Relaxed structures from a DFT study of As on Ga's site at the As core of the 30° Shockley partial in GaAs (F-43m)

They can include metastable forms and reference structures, such as a clean host or a free molecule. Learned potentials proposed many of the starting structures, and made any amorphous part.

The defect in the dipole's cell (As289Ga287, charge -2), relaxed in r2SCAN:
576
Lattice="21.4436 -19.6645 0.9696 20.3312 19.6645 -0.8532 0 0 16.0337" pbc="T T T"
As 12.497 9.437 -0.38
Ga 28.727 10.254 -0.28
As 17.184 6.132 -0.194
As 24.147 6.129 -0.153
Ga 19.504 6.941 -0.157
Ga 26.453 6.95 -0.203
As 19.491 9.398 -0.167
As 26.43 9.402 -0.205
Ga 14.832 10.229 -0.243
Ga 21.809 10.216 -0.157
As 14.862 12.688 -0.21
Ga 24.206 3.675 -0.099
As 21.825 12.672 -0.119
Ga 17.195 13.492 -0.131
Ga 24.141 13.499 -0.144
As 24.192 15.952 -0.066
Ga 22.014 0.4 0.049
As 17.261 15.946 -0.042
Ga 19.595 16.776 -0.011
As 19.716 -0.419 0.075
Ga 15.09 0.416 0.077
As 17.557 -3.691 0.227
Ga 19.858 -2.871 0.188
Ga 26.858 -2.853 0.234
As 12.795 -0.417 0.187
As 31.644 -3.577 0.391
Ga 12.917 -2.887 0.359
Ga 10.704 -6.171 0.461
Ga 31.624 -6.058 0.487
As 10.658 -3.741 0.467
As 8.396 -6.977 0.605
Ga 6.177 -2.87 0.736
Ga 34.002 -2.804 0.861
As 6.351 -0.413 0.914
Ga 4.062 0.416 0.958
As 41.22 -0.426 1.117
Ga 38.936 0.409 1.172
As 4.244 2.877 1.198
As 34.162 -0.364 1.283
Ga 6.604 3.672 1.26
As 11.274 2.938 1.448
As 6.647 6.142 1.359
Ga 34.489 3.745 1.509
As 34.528 6.185 1.54
Ga 8.983 6.956 1.521
Ga 11.328 10.266 1.604
As 32.187 2.996 1.676
Ga 13.616 3.68 1.734
As 13.668 6.143 1.692
Ga 29.905 7.004 1.673
As 29.888 9.442 1.697
As 9.579 -0.484 1.806
Ga 27.671 3.684 1.849
As 27.617 6.14 1.791
Ga 15.996 6.944 1.791
As 15.999 9.405 1.775
As 22.965 9.396 1.843
Ga 18.325 10.215 1.834
Ga 25.277 10.222 1.809
As 25.286 12.674 1.844
As 18.406 2.847 1.898
As 25.373 2.859 1.907
Ga 20.72 3.666 1.915
As 20.669 6.121 1.856
Ga 22.983 6.941 1.851
As 18.35 12.673 1.874
Ga 20.673 13.493 1.895
As 23.213 -0.42 2.048
As 30.039 -0.403 1.952
Ga 25.511 0.406 2.007
As 20.735 15.948 1.981
Ga 23.061 16.783 1.962
As 16.229 -0.429 2.111
Ga 18.53 0.396 2.063
As 18.734 -16.792 2.214
Ga 21.05 -15.963 2.18
As 21.042 -3.689 2.197
Ga 16.383 -2.88 2.227
Ga 23.352 -2.871 2.193
As 21.113 -13.507 2.256
Ga 16.502 -12.677 2.317
Ga 23.435 -12.687 2.262
As 16.507 -10.23 2.342
As 23.454 -10.229 2.291
Ga 18.815 -9.411 2.297
Ga 25.78 -9.415 2.329
As 18.792 -6.96 2.283
As 25.769 -6.956 2.305
Ga 21.102 -6.142 2.262
As 14.1 -3.731 2.343
As 28.05 -3.671 2.281
Ga 30.371 -2.816 2.317
As 11.777 0.491 2.303
Ga 14.153 -6.171 2.361
Ga 28.092 -6.127 2.372
Ga 32.168 0.656 2.376
As 30.445 -10.233 2.468
Ga 11.866 -9.411 2.458
As 11.841 -6.965 2.472
As 32.794 -6.922 2.528
Ga 9.607 -2.815 2.512
Ga 7.262 -6.153 2.635
As 7.312 -3.711 2.706
Ga 35.138 -6.144 2.753
As 35.194 -3.688 2.843
Ga 37.553 -2.89 2.94
As 2.894 -0.416 2.958
Ga 0.597 0.415 3.027
Ga 7.639 0.415 2.957
As 37.788 -0.438 3.154
Ga 35.507 0.364 3.25
As 7.775 2.864 3.289
As 35.618 2.851 3.462
Ga 10.152 3.607 3.491
As 10.157 6.093 3.561
Ga 33.375 6.996 3.557
As 12.493 9.415 3.636
Ga 31.079 3.85 3.689
As 31.046 6.264 3.681
Ga 12.482 6.937 3.676
Ga 28.731 10.221 3.727
As 14.844 2.799 3.787
As 28.835 2.865 3.84
As 17.163 6.1 3.809
Ga 26.455 6.949 3.801
As 19.483 9.383 3.84
As 26.427 9.397 3.802
Ga 14.825 10.223 3.767
As 14.851 12.687 3.801
As 21.902 2.85 3.926
Ga 17.178 3.633 3.867
Ga 24.204 3.67 3.904
As 24.149 6.123 3.852
Ga 19.486 6.923 3.85
Ga 21.802 10.208 3.851
As 21.822 12.665 3.889
Ga 17.186 13.49 3.88
Ga 24.139 13.493 3.865
As 24.193 15.949 3.945
Ga 22.04 0.398 4.036
Ga 28.908 0.385 3.976
As 17.245 15.946 3.976
Ga 19.58 16.776 3.997
As 19.746 -0.423 4.057
As 26.624 -0.417 4.053
Ga 15.009 0.337 4.117
As 22.198 -16.786 4.175
Ga 17.582 -15.97 4.235
Ga 24.533 -15.963 4.179
As 17.571 -3.7 4.224
As 24.531 -3.692 4.219
Ga 19.868 -2.874 4.188
As 17.644 -13.513 4.303
As 24.594 -13.503 4.266
Ga 19.956 -12.69 4.268
Ga 26.929 -12.69 4.324
As 19.97 -10.233 4.297
As 26.954 -10.223 4.347
Ga 22.286 -9.415 4.292
As 22.269 -6.96 4.274
Ga 17.626 -6.151 4.288
Ga 24.588 -6.145 4.294
Ga 26.846 -2.861 4.25
As 13.042 -10.233 4.43
Ga 15.351 -9.424 4.357
Ga 29.285 -9.395 4.449
As 15.328 -6.984 4.353
As 29.296 -6.921 4.403
As 31.658 -3.576 4.396
Ga 12.993 -3.092 4.446
As 12.811 -0.72 4.359
Ga 10.672 -6.168 4.502
Ga 31.628 -6.059 4.494
As 10.646 -3.719 4.544
As 8.383 -7.005 4.62
Ga 6.185 -2.891 4.742
Ga 34.04 -2.843 4.853
As 6.384 -0.429 4.905
Ga 32.249 0.651 4.859
Ga 4.083 0.417 4.969
As 41.178 -0.423 5.123
Ga 38.885 0.41 5.201
As 4.248 2.878 5.212
As 34.371 -0.43 5.277
Ga 6.599 3.69 5.282
As 6.644 6.151 5.373
Ga 34.508 3.749 5.482
As 34.534 6.187 5.538
Ga 8.99 6.933 5.534
As 11.368 2.714 5.624
As 32.223 2.975 5.638
Ga 11.325 10.26 5.613
As 13.661 6.089 5.708
Ga 29.898 7.002 5.714
As 29.887 9.434 5.722
Ga 13.686 3.609 5.775
Ga 27.661 3.685 5.827
As 27.611 6.138 5.799
Ga 15.989 6.919 5.798
As 15.991 9.384 5.78
Ga 18.318 10.201 5.84
Ga 25.267 10.2 5.819
As 30.236 -0.346 5.946
As 18.409 2.843 5.892
As 25.365 2.857 5.915
Ga 20.72 3.663 5.914
As 20.669 6.117 5.86
Ga 22.981 6.933 5.855
As 22.956 9.385 5.851
As 25.261 12.647 5.859
As 18.344 12.659 5.878
Ga 20.666 13.485 5.9
Ga 18.589 0.394 6.05
Ga 25.474 0.405 6.041
As 20.724 15.94 5.982
Ga 23.044 16.78 5.965
As 16.311 -0.444 6.077
As 23.188 -0.423 6.067
As 18.722 -16.791 6.225
Ga 21.042 -15.963 6.19
As 21.04 -3.691 6.206
Ga 16.425 -2.896 6.236
Ga 23.347 -2.873 6.202
As 21.108 -13.505 6.264
Ga 16.507 -12.676 6.321
Ga 23.431 -12.684 6.27
As 23.453 -10.225 6.299
Ga 18.814 -9.413 6.306
Ga 25.78 -9.409 6.341
As 18.792 -6.962 6.293
As 25.775 -6.947 6.314
Ga 21.1 -6.142 6.271
As 28.071 -3.651 6.286
Ga 30.398 -2.779 6.316
Ga 11.641 0.302 6.275
As 16.508 -10.231 6.354
As 11.874 -7.032 6.45
Ga 14.192 -6.251 6.405
Ga 28.102 -6.113 6.379
As 14.182 -3.83 6.402
As 30.448 -10.25 6.476
Ga 11.879 -9.462 6.45
As 32.789 -6.926 6.539
Ga 7.236 -6.209 6.65
As 7.234 -3.774 6.738
Ga 9.542 -3.019 6.652
Ga 35.131 -6.146 6.771
As 35.176 -3.687 6.877
As 2.862 -0.418 6.938
Ga 37.529 -2.879 6.957
Ga 0.58 0.416 7.006
Ga 7.358 0.407 7.013
As 37.704 -0.419 7.195
As 9.533 -0.635 7.314
Ga 35.411 0.445 7.332
As 7.755 2.839 7.298
As 35.597 2.902 7.481
Ga 10.16 3.557 7.565
As 10.155 6.056 7.568
Ga 33.376 6.972 7.567
As 12.49 9.4 7.641
Ga 31.08 3.725 7.677
As 31.067 6.174 7.681
Ga 12.481 6.919 7.683
Ga 28.725 10.226 7.739
As 14.933 2.836 7.824
As 28.805 2.886 7.839
As 17.185 6.123 7.819
Ga 26.452 6.939 7.813
As 19.485 9.391 7.849
As 26.426 9.388 7.812
Ga 14.823 10.209 7.773
As 14.854 12.672 7.805
Ga 28.991 0.444 7.911
As 21.901 2.85 7.934
Ga 17.242 3.668 7.882
Ga 24.204 3.672 7.913
As 24.145 6.123 7.862
Ga 19.503 6.936 7.858
Ga 21.802 10.207 7.86
As 21.809 12.661 7.899
Ga 17.186 13.483 7.883
Ga 24.122 13.482 7.877
As 26.689 -0.403 8.031
As 17.248 15.939 7.971
As 24.148 15.933 7.957
Ga 19.579 16.773 8
As 19.744 -0.423 8.08
Ga 15.209 0.395 8.076
Ga 22.033 0.398 8.059
As 22.193 -16.786 8.18
Ga 17.579 -15.963 8.249
Ga 24.526 -15.959 8.19
As 17.586 -3.704 8.247
As 24.536 -3.681 8.226
Ga 19.879 -2.874 8.205
Ga 26.853 -2.849 8.249
As 12.97 -0.478 8.197
As 17.639 -13.507 8.316
As 24.589 -13.5 8.272
Ga 19.951 -12.686 8.277
Ga 26.926 -12.693 8.34
As 19.969 -10.23 8.307
Ga 22.285 -9.41 8.3
As 22.27 -6.954 8.283
Ga 17.634 -6.156 8.304
Ga 24.589 -6.137 8.301
Ga 12.996 -2.94 8.349
As 13.041 -10.255 8.445
As 26.951 -10.226 8.358
Ga 15.355 -9.456 8.386
As 15.346 -7.019 8.4
As 29.292 -6.926 8.41
As 31.642 -3.577 8.408
Ga 29.284 -9.403 8.453
Ga 10.741 -6.316 8.494
Ga 31.622 -6.06 8.504
As 10.763 -3.912 8.521
As 8.397 -7.008 8.629
Ga 6.12 -2.896 8.765
Ga 34.002 -2.804 8.876
As 6.159 -0.431 8.949
Ga 3.918 0.43 9.002
As 41.196 -0.427 9.114
Ga 38.918 0.409 9.176
As 4.224 2.879 9.226
As 34.166 -0.363 9.299
Ga 6.597 3.663 9.306
As 6.639 6.132 9.385
Ga 34.489 3.744 9.528
Ga 8.987 6.92 9.539
As 34.527 6.183 9.562
Ga 11.324 10.255 9.616
As 11.42 2.788 9.663
As 32.187 2.995 9.694
As 13.681 6.122 9.717
Ga 29.905 6.994 9.692
As 29.895 9.429 9.717
Ga 13.731 3.657 9.79
As 27.616 6.135 9.809
Ga 16.007 6.939 9.809
As 15.997 9.398 9.792
Ga 25.273 10.208 9.826
As 9.589 -0.641 9.872
As 18.429 2.855 9.913
As 25.371 2.859 9.924
Ga 20.736 3.671 9.928
Ga 27.67 3.681 9.866
As 20.676 6.124 9.871
Ga 22.987 6.939 9.867
As 22.962 9.391 9.86
Ga 18.322 10.21 9.851
As 18.339 12.666 9.89
As 25.272 12.656 9.861
Ga 20.66 13.485 9.913
As 30.039 -0.4 9.969
Ga 25.51 0.407 10.028
As 20.706 15.94 9.997
Ga 23.021 16.776 9.983
As 16.321 -0.425 10.116
As 23.212 -0.418 10.071
Ga 11.783 0.376 10.142
Ga 18.599 0.405 10.078
As 18.724 -16.793 10.229
Ga 21.037 -15.96 10.195
As 21.047 -3.688 10.222
Ga 16.423 -2.878 10.243
Ga 23.355 -2.869 10.214
As 21.105 -13.504 10.271
Ga 16.504 -12.685 10.344
Ga 23.425 -12.683 10.277
As 23.448 -10.225 10.306
Ga 18.816 -9.412 10.32
Ga 25.773 -9.41 10.347
As 18.796 -6.96 10.311
As 25.765 -6.951 10.321
Ga 21.104 -6.141 10.284
As 28.046 -3.664 10.294
Ga 30.37 -2.813 10.332
As 16.512 -10.241 10.382
Ga 14.172 -6.173 10.388
Ga 28.087 -6.117 10.381
As 14.14 -3.721 10.359
Ga 32.17 0.655 10.394
As 30.446 -10.258 10.477
Ga 11.891 -9.475 10.477
As 11.891 -7.05 10.494
As 32.792 -6.93 10.542
Ga 9.588 -3.033 10.475
Ga 7.247 -6.186 10.652
As 7.262 -3.748 10.722
Ga 35.136 -6.15 10.768
As 35.192 -3.691 10.859
Ga 7.491 0.357 10.905
Ga 37.55 -2.892 10.958
As 2.785 -0.424 10.982
Ga 0.519 0.418 11.044
As 37.791 -0.439 11.173
Ga 35.509 0.364 11.268
As 7.8 2.804 11.297
As 35.616 2.852 11.482
Ga 10.176 3.583 11.597
As 10.155 6.081 11.575
Ga 33.38 6.992 11.588
As 12.492 9.413 11.649
Ga 31.08 3.85 11.709
As 31.048 6.264 11.702
Ga 12.483 6.934 11.692
Ga 28.738 10.23 11.742
As 14.931 2.855 11.841
As 17.189 6.13 11.83
Ga 26.459 6.952 11.819
As 26.433 9.401 11.819
Ga 14.825 10.222 11.784
As 14.849 12.686 11.818
As 21.906 2.855 11.947
As 28.835 2.867 11.859
Ga 17.244 3.675 11.896
Ga 24.208 3.673 11.924
As 24.153 6.127 11.87
Ga 19.507 6.941 11.868
As 19.49 9.396 11.857
Ga 21.807 10.213 11.868
As 21.819 12.667 11.905
Ga 17.184 13.49 11.899
Ga 24.133 13.492 11.881
Ga 28.909 0.387 11.996
As 17.241 15.945 11.995
As 24.176 15.944 11.952
Ga 19.573 16.775 12.022
As 19.751 -0.415 12.099
As 26.623 -0.415 12.074
Ga 15.123 0.407 12.081
Ga 22.045 0.403 12.067
As 22.176 -16.785 12.19
Ga 24.509 -15.953 12.2
As 24.531 -3.688 12.241
Ga 19.873 -2.867 12.215
As 12.851 -0.417 12.222
Ga 17.58 -15.974 12.256
As 17.645 -13.518 12.328
As 24.581 -13.495 12.28
Ga 19.954 -12.69 12.288
Ga 26.918 -12.691 12.345
As 19.971 -10.233 12.319
Ga 22.286 -9.413 12.312
As 22.27 -6.958 12.296
Ga 17.629 -6.14 12.314
Ga 24.588 -6.142 12.313
As 17.574 -3.688 12.259
Ga 12.956 -2.879 12.34
Ga 26.846 -2.858 12.268
As 26.949 -10.222 12.359
Ga 15.348 -9.409 12.388
Ga 29.275 -9.378 12.441
As 15.327 -6.959 12.392
As 29.292 -6.908 12.405
As 31.659 -3.573 12.41
As 13.049 -10.239 12.473
Ga 10.72 -6.207 12.482
Ga 31.628 -6.056 12.505
As 10.702 -3.779 12.496
As 8.404 -6.995 12.63
Ga 6.152 -2.866 12.76
Ga 34.042 -2.842 12.87
As 6.264 -0.411 12.907
Ga 32.254 0.651 12.878
Ga 3.998 0.416 12.959
As 41.165 -0.425 13.165
Ga 38.877 0.407 13.231
As 4.227 2.875 13.215
As 34.376 -0.43 13.297
Ga 6.594 3.647 13.291
As 6.641 6.13 13.373
Ga 34.51 3.75 13.506
Ga 8.96 7 13.504
As 34.536 6.189 13.568
Ga 11.325 10.274 13.62
As 9.438 -0.579 13.724
As 11.385 2.835 13.684
As 32.225 2.975 13.657
As 13.68 6.132 13.726
Ga 29.901 7.015 13.733
As 29.891 9.451 13.741
Ga 13.706 3.666 13.799
Ga 27.663 3.69 13.846
As 27.614 6.145 13.819
Ga 16.006 6.945 13.817
As 16.001 9.405 13.799
Ga 25.275 10.215 13.834
As 18.422 2.859 13.927
As 25.367 2.861 13.935
Ga 20.733 3.671 13.94
As 20.676 6.125 13.881
Ga 22.988 6.941 13.874
As 22.965 9.394 13.868
Ga 18.328 10.213 13.859
As 18.351 12.669 13.897
As 25.276 12.663 13.868
Ga 20.674 13.491 13.919
As 30.239 -0.346 13.964
As 20.734 15.946 14.001
Ga 23.057 16.783 13.984
As 16.269 -0.412 14.119
As 23.187 -0.42 14.096
Ga 18.564 0.408 14.084
Ga 25.475 0.407 14.064
As 18.719 -16.795 14.245
Ga 21.036 -15.963 14.21
As 21.039 -3.688 14.231
Ga 23.347 -2.871 14.225
Ga 11.558 0.396 14.181
As 21.107 -13.506 14.284
Ga 16.507 -12.673 14.343
Ga 23.429 -12.683 14.291
As 23.455 -10.224 14.317
Ga 18.815 -9.408 14.327
As 18.791 -6.957 14.317
As 25.778 -6.946 14.33
Ga 21.1 -6.141 14.293
As 28.074 -3.651 14.302
Ga 16.396 -2.865 14.252
Ga 30.4 -2.778 14.332
As 16.509 -10.226 14.376
Ga 25.782 -9.407 14.355
Ga 14.153 -6.132 14.396
Ga 28.104 -6.112 14.392
As 14.101 -3.673 14.366
As 30.435 -10.202 14.463
Ga 11.879 -9.428 14.483
As 11.865 -6.99 14.486
Ga 9.55 -2.862 14.495
As 32.79 -6.916 14.551
Ga 7.249 -6.17 14.653
As 7.269 -3.737 14.724
Ga 35.133 -6.141 14.788
As 35.179 -3.683 14.895
Ga 37.533 -2.878 14.979
As 2.879 -0.417 14.976
Ga 0.595 0.414 15.044
Ga 7.591 0.364 14.957
As 37.708 -0.42 15.228
As 7.773 2.842 15.295
Ga 35.414 0.442 15.356
As 35.601 2.899 15.501
Ga 10.08 3.774 15.514
As 10.126 6.216 15.529
Ga 33.372 6.992 15.591
Ga 31.081 3.731 15.694
As 31.068 6.182 15.698
Ga 12.482 6.966 15.69
Ga 28.994 0.445 15.928
As 14.908 2.862 15.851
As 28.808 2.889 15.856
Ga 17.225 3.674 15.906
As 26.694 -0.405 16.049
As 21.901 2.853 15.959
As 22.197 -16.786 16.196
Ga 24.531 -15.961 16.202
As 24.54 -3.683 16.244
Ga 17.582 -15.965 16.269
As 17.644 -13.508 16.333
As 24.594 -13.502 16.289
Ga 19.956 -12.687 16.297
Ga 26.933 -12.697 16.345
As 19.974 -10.231 16.324
Ga 22.29 -9.412 16.319
As 22.275 -6.956 16.3
Ga 17.619 -6.143 16.318
Ga 24.594 -6.139 16.319
As 26.954 -10.228 16.369
Ga 15.341 -9.417 16.386
As 15.316 -6.97 16.382
As 29.293 -6.921 16.426
As 13.032 -10.227 16.475
Ga 29.282 -9.394 16.466
